Relaxed point defects in CdLa2Se4 (Fd-3m)

Each is one defect in a periodic cell, named by the atoms that it adds and removes. Nearby atoms may have rearranged, and its site needn't be the most stable one. Unless it was free, the lattice is the bulk crystal's, which may come from another functional.

One Se vacancy (Cd10La20Se39), relaxed in r2SCAN+rVV10:
69
Lattice="-12.1479 0 0 18.2219 12.1479 6.074 -18.2219 6.074 -12.1479" pbc="T T T"
Se -27.262 6.089 -12.137
La -24.309 6.078 -12.142
Se -21.312 6.094 -12.136
Cd -15.552 8.229 -9.94
La -21.205 6.041 -9.136
Se -24.273 6.169 -9.126
Se -21.25 9.077 -9.146
La -11.992 9.131 -9.099
Se -12.21 12.101 -9.079
Se -18.288 6 -9.029
Cd -13.638 4.548 -7.588
Cd -7.591 10.668 -7.56
Se -15.162 12.073 -6.153
Se -18.266 3.06 -6.102
Se -9.093 6.033 -6.128
La -18.235 6.063 -6.117
Se -15.211 6.148 -6.071
Se -5.988 9.089 -6.076
Se -12.204 9.159 -6.135
La -12.149 12.17 -6.068
Se -6.118 15.213 -6.122
La -15.17 9.102 -6
Se -9.155 12.228 -6.048
Se -12.129 15.141 -6.042
La -9.125 15.271 -6.041
Cd -10.644 7.553 -4.573
Cd -4.583 13.661 -4.566
Se -9.144 3.023 -3.085
Se -6.055 6.107 -3.088
La -6.105 9.097 -3.058
Se -3.081 9.077 -3.095
Se 0.026 12.184 -3.082
La -12.15 3.044 -3.007
Se -15.168 3.064 -3.029
La -3.061 6.044 -3.045
Se -12.213 6.058 -3.015
Se -9.096 9.15 -3.038
Se -6.116 12.091 -3.008
La -9.118 12.161 -3.044
Se 3.008 15.145 -3.048
Se -3.017 15.191 -3.017
La -0.001 15.221 -3.026
Cd -7.579 4.548 -1.525
Cd -1.521 10.66 -1.502
Se -0.075 3.128 -0.082
Se -6.144 9.129 -0.064
La -2.987 3.016 -0.032
Se -3.035 6.037 -0.046
La -0.026 6.036 -0.009
Se 0.007 9.064 0.029
La 2.998 9.1 -0.042
Se 3.066 12.084 -0.043
La 6.073 12.135 0.002
Se 6.104 15.136 0.039
La -3.044 15.172 -0.007
Se -6.054 3.022 0.091
Se 3 6.079 0.066
Se -3.079 12.169 0.079
Cd -4.556 7.613 1.494
Cd 1.499 13.643 1.507
Se 0.08 6.085 3.011
La 3.045 6.162 3.024
La -0.051 9.107 3.026
Se 2.987 9.062 2.985
Se 6.099 12.179 2.984
Se 9.108 9.156 3.094
Se 12.108 12.095 3.076
La 9.099 12.18 3.111
Cd 4.571 10.647 4.562
